Relaxed structures: P42/mnm V8N(100) on Im-3m W(100)

3 cells of V8N(100) on 8 of W(100), with [001] along [01-1]; the film is strained by +3.0% and +0.8% in the plane and −2.1% along its normal. The learned potential PET-MAD placed the film on the substrate, for up to three pairs of terminations. DFT then relaxed up to 6 Å on each side of the interface, with the rest of the substrate held and the rest of the film rigid, and the same atoms of each slab alone.

The strained slab of P42/mnm V8N(100) alone (9 N and 72 V atoms), relaxed in r2SCAN+rVV10:
81
Lattice="6.3177 6.3177 0 -6.3177 6.3177 0 0 0 25.6" pbc="T T F"
V -4.939 7.453 6.735
V -2.833 9.559 6.735
V -0.726 11.665 6.735
V -2.893 6.934 6.858
V -0.787 9.04 6.858
V 1.319 11.145 6.857
V -0.679 2.754 8.248
V 1.427 4.86 8.248
V 3.533 6.966 8.248
V -1.072 5.275 8.568
V 1.034 7.38 8.567
V 3.14 9.486 8.568
V -3.715 5.768 8.758
V -6.283 6.328 8.809
V -1.609 7.874 8.758
V -4.177 8.434 8.809
V 0.497 9.98 8.758
V -2.071 10.54 8.809
N 0.262 1.888 9.631
N 2.368 3.994 9.631
N 4.474 6.1 9.631
V -1.522 1.541 10.575
V 0.584 3.647 10.575
V -2.043 4.179 10.585
V 2.69 5.752 10.575
V 0.063 6.285 10.585
V 2.169 8.391 10.585
V -4.639 4.669 10.752
V -2.533 6.775 10.752
V -0.427 8.88 10.752
V -5.092 7.215 10.995
V -2.986 9.321 10.995
V -0.88 11.427 10.995
V -2.943 2.979 12.551
V -0.837 5.085 12.551
V 1.269 7.191 12.551
V -0.446 2.594 12.822
V 1.66 4.7 12.822
V 3.766 6.806 12.822
V -3.58 5.713 12.928
V -6.273 6.301 12.931
V -1.474 7.819 12.928
V -4.168 8.407 12.931
V 0.632 9.925 12.928
V -2.062 10.512 12.931
N -3.926 3.954 13.889
N -1.82 6.06 13.889
N 0.286 8.166 13.889
V -1.555 1.588 14.825
V 0.551 3.694 14.825
V -2.154 4.289 14.816
V 2.657 5.8 14.825
V -0.048 6.395 14.816
V 2.058 8.501 14.816
V 1.036 1.099 14.982
V 3.142 3.204 14.982
V 5.248 5.31 14.982
V -4.892 4.92 15.252
V -2.786 7.026 15.252
V -0.68 9.132 15.252
V -0.642 2.778 16.761
V 1.464 4.884 16.761
V 3.57 6.99 16.761
V -3.175 3.205 16.956
V -1.069 5.311 16.956
V 1.037 7.417 16.956
V -0.1 0.132 17.166
V 2.006 2.238 17.166
V 4.112 4.344 17.166
V -3.667 5.804 17.179
V -1.561 7.91 17.179
V 0.545 10.016 17.179
N 0.351 1.784 18.241
N 2.457 3.89 18.241
N 4.563 5.995 18.241
V -1.585 1.616 18.742
V 0.521 3.722 18.742
V 2.626 5.828 18.742
V -2.068 4.205 18.793
V 0.038 6.311 18.793
V 2.144 8.417 18.793

The interface (9 N, 72 V and 64 W atoms), relaxed in r2SCAN+rVV10:
145
Lattice="6.3177 6.3177 0 -6.3177 6.3177 0 0 0 38.4" pbc="T T F"
W -1.573 1.579 7.327
W -4.732 4.738 7.327
W -1.573 4.738 7.327
W 1.586 4.738 7.327
W -4.732 7.897 7.327
W -1.573 7.897 7.327
W 1.586 7.897 7.327
W -1.573 11.055 7.327
W -3.156 3.159 8.722
W 0.002 3.159 8.722
W -6.315 6.318 8.722
W -3.156 6.318 8.722
W 0.002 6.318 8.722
W 3.161 6.318 8.722
W -3.156 9.477 8.722
W 0.002 9.477 8.722
W -1.579 1.579 10.372
W 1.58 1.579 10.372
W -4.738 4.738 10.372
W -1.579 4.738 10.372
W 1.58 4.738 10.372
W 4.739 4.738 10.372
W -1.579 7.897 10.372
W 1.58 7.897 10.372
W 0 0 11.916
W -3.159 3.159 11.916
W 0 3.159 11.916
W 3.159 3.159 11.916
W -3.159 6.318 11.916
W 0 6.318 11.916
W 3.159 6.318 11.916
W 0 9.476 11.916
W -1.576 1.584 13.516
W -4.73 4.743 13.514
W -1.578 4.738 13.531
W 1.577 4.736 13.516
W -4.736 7.896 13.534
W -1.583 7.89 13.512
W 1.58 7.898 13.506
W -1.576 11.054 13.501
W 3.158 6.323 15.046
W -3.146 3.167 15.078
W 0.002 3.16 15.102
W -6.299 6.327 15.065
W -3.155 6.317 15.117
W -0.005 6.308 15.077
W -3.164 9.462 15.066
W 0.009 9.472 15.052
W -1.573 11.059 16.599
W -1.582 1.588 16.673
W -1.571 4.735 16.745
W 1.577 4.748 16.669
W -1.555 7.897 16.667
W 1.583 7.898 16.651
W 1.586 11.036 16.672
W -4.729 7.898 16.767
W 3.267 3.28 18.123
W 6.212 6.223 18.127
W 3.15 6.329 18.148
W 0.088 6.376 18.225
W 3.105 9.389 18.226
W 0.01 9.466 18.172
W 0.02 3.164 18.317
W -3.14 6.324 18.32
V -1.534 11.027 19.762
V 1.521 7.944 19.964
V -1.278 8.197 19.956
V 1.277 10.722 19.961
V 1.999 5.15 20.139
V -3.887 8.695 20.11
V -5.583 6.952 20.207
V 4.311 7.457 20.151
V -0.712 5.724 20.44
V -2.586 3.845 20.457
V -0.093 3.23 20.801
V -3.207 6.333 20.772
N 3.836 5.621 21.166
N 1.738 3.543 21.44
N -0.431 1.416 21.472
V -0.107 9.566 22.076
V 3.524 3.894 22.238
V 5.555 5.93 22.259
V 0.379 7.039 22.322
V 2.416 9.077 22.329
V -4.417 5.317 22.389
V -2.178 7.564 22.375
V 1.368 1.773 22.477
V -1.726 4.877 22.512
V 2.85 6.604 22.5
V -1.459 2.327 22.799
V 0.82 4.588 22.775
V -1.317 8.712 24.198
V 0.748 10.778 24.204
V -3.465 6.614 24.27
V 4.571 4.887 24.44
V 0.338 0.661 24.544
V 2.483 2.805 24.538
V 1.377 8.087 24.538
V -2.83 3.863 24.642
V 2.015 5.416 24.618
V -0.712 5.975 24.64
V 4.04 7.442 24.628
V -0.121 3.271 24.666
N -2.486 5.632 25.576
N -0.38 7.738 25.576
N 1.726 9.844 25.576
V 1.484 1.657 26.536
V 3.59 3.763 26.536
V -4.247 5.284 26.538
V 5.696 5.869 26.536
V -2.141 7.39 26.538
V -0.036 9.496 26.538
V -1.1 2.144 26.679
V 1.006 4.25 26.679
V 3.111 6.356 26.679
V -1.49 4.64 26.882
V 0.616 6.746 26.882
V 2.722 8.852 26.882
V -5.76 6.795 28.509
V -3.654 8.901 28.509
V -1.548 11.007 28.509
V -3.204 6.345 28.696
V -1.098 8.45 28.696
V 1.008 10.556 28.696
V -2.707 3.745 28.799
V -0.601 5.851 28.799
V 1.505 7.956 28.799
V -0.058 3.198 28.927
V 2.048 5.304 28.927
V 4.154 7.41 28.927
N -0.41 1.443 30.003
N 1.696 3.549 30.003
N 3.802 5.655 30.003
V 1.529 1.61 30.5
V 3.635 3.716 30.5
V 5.741 5.821 30.5
V -4.295 5.327 30.655
V -2.189 7.433 30.655
V -0.083 9.539 30.655
V -1.764 4.9 30.768
V 0.342 7.006 30.768
V 2.447 9.112 30.768
V -1.506 2.54 31.114
V 0.6 4.646 31.114
V 2.705 6.752 31.114

The strained slab of P42/mnm V8N(100) alone (9 N and 72 V atoms), relaxed in r2SCAN+rVV10:
81
Lattice="6.3177 6.3177 0 -6.3177 6.3177 0 0 0 25.6" pbc="T T F"
V -5.641 6.696 7.181
V -3.535 8.802 7.181
V -1.43 10.908 7.181
V -3.236 6.397 7.63
V -1.13 8.503 7.63
V 0.976 10.609 7.63
V -2.776 3.831 7.668
V -0.67 5.937 7.668
V 1.436 8.043 7.668
V -0.121 3.282 7.824
V 1.985 5.388 7.824
V 4.091 7.493 7.824
N -0.322 1.377 8.437
N 1.784 3.482 8.437
N 3.89 5.588 8.437
V 1.426 1.735 9.487
V 3.532 3.841 9.487
V 5.637 5.947 9.487
V -1.753 4.914 9.633
V -4.345 5.4 9.559
V 0.353 7.019 9.633
V -2.239 7.506 9.559
V 2.459 9.125 9.633
V -0.133 9.611 9.559
V -1.294 2.349 9.873
V 0.812 4.455 9.873
V 2.918 6.56 9.874
V -3.44 6.6 11.472
V -1.334 8.705 11.472
V 0.772 10.811 11.472
V 0.371 0.683 11.716
V 2.477 2.789 11.716
V 4.582 4.895 11.716
V -0.096 3.257 11.832
V -2.805 3.861 11.83
V 2.01 5.363 11.832
V -0.699 5.967 11.83
V 4.116 7.469 11.832
V 1.407 8.073 11.83
N -2.462 5.623 12.803
N -0.356 7.729 12.803
N 1.749 9.835 12.803
V 1.507 1.648 13.763
V 3.613 3.754 13.763
V -4.224 5.275 13.765
V 5.719 5.86 13.763
V -2.118 7.381 13.765
V -0.012 9.487 13.765
V -1.077 2.136 13.906
V 1.029 4.241 13.906
V 3.135 6.347 13.906
V -1.467 4.631 14.109
V 0.639 6.737 14.109
V 2.745 8.843 14.109
V -5.737 6.786 15.736
V -3.631 8.892 15.736
V -1.525 10.998 15.736
V -3.18 6.336 15.923
V -1.074 8.442 15.923
V 1.031 10.547 15.923
V -2.684 3.736 16.026
V -0.578 5.842 16.026
V 1.528 7.948 16.026
V -0.034 3.189 16.154
V 2.072 5.295 16.154
V 4.177 7.401 16.154
N -0.387 1.434 17.231
N 1.719 3.54 17.231
N 3.825 5.646 17.231
V 1.553 1.601 17.728
V 3.659 3.707 17.728
V 5.764 5.812 17.728
V -4.272 5.318 17.882
V -2.166 7.424 17.882
V -0.06 9.53 17.882
V -1.741 4.891 17.995
V 0.365 6.997 17.995
V 2.471 9.103 17.995
V -1.483 2.531 18.341
V 0.623 4.637 18.341
V 2.729 6.743 18.341

The interface (9 N, 72 V and 64 W atoms), relaxed in r2SCAN+rVV10:
145
Lattice="6.3177 6.3177 0 -6.3177 6.3177 0 0 0 38.4" pbc="T T F"
W -1.573 1.579 7.063
W -4.732 4.738 7.063
W -1.573 4.738 7.063
W 1.586 4.738 7.063
W -4.732 7.897 7.063
W -1.573 7.897 7.063
W 1.586 7.897 7.063
W -1.573 11.055 7.063
W -3.156 3.159 8.458
W 0.002 3.159 8.458
W -6.315 6.318 8.458
W -3.156 6.318 8.458
W 0.002 6.318 8.458
W 3.161 6.318 8.458
W -3.156 9.477 8.458
W 0.002 9.477 8.458
W -1.579 1.579 10.109
W 1.58 1.579 10.109
W -4.738 4.738 10.109
W -1.579 4.738 10.109
W 1.58 4.738 10.109
W 4.739 4.738 10.109
W -1.579 7.897 10.109
W 1.58 7.897 10.109
W 0 0 11.652
W -3.159 3.159 11.652
W 0 3.159 11.652
W 3.159 3.159 11.652
W -3.159 6.318 11.652
W 0 6.318 11.652
W 3.159 6.318 11.652
W 0 9.476 11.652
W 1.579 1.58 13.241
W -1.581 4.74 13.24
W 1.583 4.745 13.248
W -1.575 7.901 13.245
W 4.732 7.894 13.248
W 1.576 11.052 13.245
W 4.738 4.739 13.266
W 1.581 7.896 13.256
W -0.004 3.164 14.78
W 3.161 3.167 14.816
W -3.162 6.321 14.8
W 0.01 6.33 14.811
W 6.31 6.317 14.816
W 0.001 9.477 14.841
W 3.147 9.467 14.811
W 3.157 6.321 14.864
W -1.592 4.752 16.344
W 1.588 4.751 16.406
W -4.736 7.896 16.353
W -1.572 7.913 16.387
W 4.727 7.889 16.406
W 1.565 11.05 16.387
W 4.738 4.74 16.463
W 1.594 7.884 16.463
W 0.04 3.12 17.808
W -3.145 3.179 17.939
W -0.019 6.306 17.939
W -3.243 6.403 17.932
W 3.163 3.205 17.992
W 6.274 6.315 17.993
W -0.02 9.498 18.092
W 3.201 6.277 18.252
V -4.597 4.847 19.326
V -1.668 4.828 19.293
V -1.687 7.758 19.326
V -1.372 2.063 19.46
V 1.098 4.534 19.459
V 1.572 7.906 19.538
N 3.003 4.447 19.661
N 5.033 6.476 19.662
N 0.622 2.541 19.924
V -1.46 10.94 20.035
V 0.523 0.681 20.809
V 2.482 2.642 20.809
V -3.201 6.363 20.99
V -2.765 3.625 21.091
V -0.461 5.928 21.09
V -0.916 8.528 21.149
V 0.952 10.4 21.152
V 2.265 5.319 21.382
V 4.164 7.215 21.384
V -0.249 3.413 21.457
V 1.646 7.834 21.556
V -4.359 5.431 22.974
V -2.267 7.523 22.973
V -0.122 9.603 23.011
V 3.672 3.716 23.128
V 5.766 5.81 23.128
V 1.55 1.615 23.151
V -1.013 2.04 23.331
V 1.128 4.182 23.331
V -1.629 4.798 23.327
V 3.206 6.28 23.421
V 0.507 6.838 23.377
V 2.648 8.98 23.376
N -3.374 4.444 24.299
N -1.28 6.539 24.299
N 0.853 8.629 24.323
V -3.031 6.192 25.257
V -5.723 6.777 25.255
V -0.925 8.298 25.257
V -3.618 8.883 25.255
V 1.181 10.404 25.257
V -1.512 10.989 25.255
V 0.102 3.072 25.366
V 2.208 5.178 25.366
V 4.314 7.284 25.366
V -2.394 3.463 25.637
V -0.288 5.569 25.637
V 1.818 7.675 25.637
V -4.519 7.682 27.185
V -2.413 9.788 27.185
V -0.307 11.894 27.185
V -4.08 5.139 27.419
V -1.974 7.244 27.419
V 0.132 9.35 27.419
V -0.945 2 27.585
V 1.161 4.106 27.585
V -1.473 4.641 27.608
V 3.266 6.212 27.585
V 0.632 6.747 27.608
V 2.738 8.853 27.608
N 0.8 2.362 28.525
N 2.906 4.468 28.525
N 5.012 6.574 28.525
V -3.12 6.281 29.416
V -5.74 6.795 29.414
V -1.014 8.387 29.416
V -3.635 8.901 29.414
V 1.092 10.493 29.416
V -1.529 11.007 29.414
V -2.575 3.628 29.608
V -0.469 5.734 29.608
V 1.636 7.839 29.608
V -0.07 3.23 29.96
V 2.036 5.336 29.96
V 4.142 7.442 29.96
V -4.248 5.299 31.288
V -2.143 7.405 31.288
V -0.037 9.511 31.288
V -4.575 7.735 31.38
V -2.469 9.841 31.38
V -0.363 11.946 31.38

The strained slab of P42/mnm V8N(100) alone (9 N and 72 V atoms), relaxed in r2SCAN+rVV10:
81
Lattice="6.3177 6.3177 0 -6.3177 6.3177 0 0 0 25.6" pbc="T T F"
V -1.054 2.121 6.841
V 1.052 4.227 6.841
V -1.516 4.688 6.809
V 3.157 6.333 6.841
V 0.591 6.794 6.809
V 2.696 8.9 6.809
N 0.897 2.276 7.376
N 3.003 4.382 7.376
N 5.109 6.488 7.376
V 0.438 0.629 8.429
V 2.544 2.735 8.429
V 4.65 4.841 8.429
V -3.136 6.308 8.421
V -1.029 8.413 8.421
V 1.076 10.519 8.421
V -2.642 3.709 8.644
V -0.536 5.815 8.644
V 1.57 7.921 8.644
V -0.119 3.293 8.833
V 1.987 5.399 8.832
V 4.092 7.505 8.832
V -4.342 5.407 10.33
V -2.236 7.513 10.33
V -0.13 9.619 10.33
V 1.577 1.594 10.63
V 3.683 3.7 10.63
V 5.789 5.806 10.63
V -1.004 2.074 10.784
V 1.102 4.18 10.784
V -1.605 4.781 10.796
V 3.208 6.286 10.784
V 0.501 6.887 10.796
V 2.606 8.993 10.796
N -3.384 4.45 11.706
N -1.278 6.556 11.706
N 0.828 8.662 11.706
V -3.037 6.205 12.668
V -5.729 6.79 12.666
V -0.931 8.311 12.668
V -3.624 8.896 12.666
V 1.175 10.417 12.668
V -1.518 11.001 12.666
V 0.096 3.085 12.777
V 2.202 5.191 12.777
V 4.308 7.297 12.777
V -2.4 3.476 13.048
V -0.294 5.582 13.048
V 1.812 7.688 13.048
V -4.525 7.695 14.596
V -2.419 9.801 14.596
V -0.313 11.907 14.596
V -4.086 5.151 14.83
V -1.98 7.257 14.83
V 0.126 9.363 14.83
V -0.951 2.013 14.997
V 1.155 4.119 14.997
V -1.479 4.654 15.019
V 3.26 6.225 14.997
V 0.626 6.76 15.019
V 2.732 8.866 15.019
N 0.794 2.375 15.936
N 2.9 4.481 15.936
N 5.006 6.587 15.936
V -3.126 6.294 16.828
V -5.746 6.808 16.825
V -1.02 8.4 16.828
V -3.641 8.914 16.825
V 1.086 10.506 16.828
V -1.535 11.02 16.825
V -2.581 3.641 17.019
V -0.475 5.746 17.019
V 1.63 7.852 17.019
V -0.076 3.243 17.372
V 2.03 5.349 17.372
V 4.136 7.455 17.372
V -4.254 5.312 18.699
V -2.149 7.418 18.699
V -0.043 9.523 18.699
V -4.581 7.748 18.791
V -2.475 9.853 18.791
V -0.369 11.959 18.791
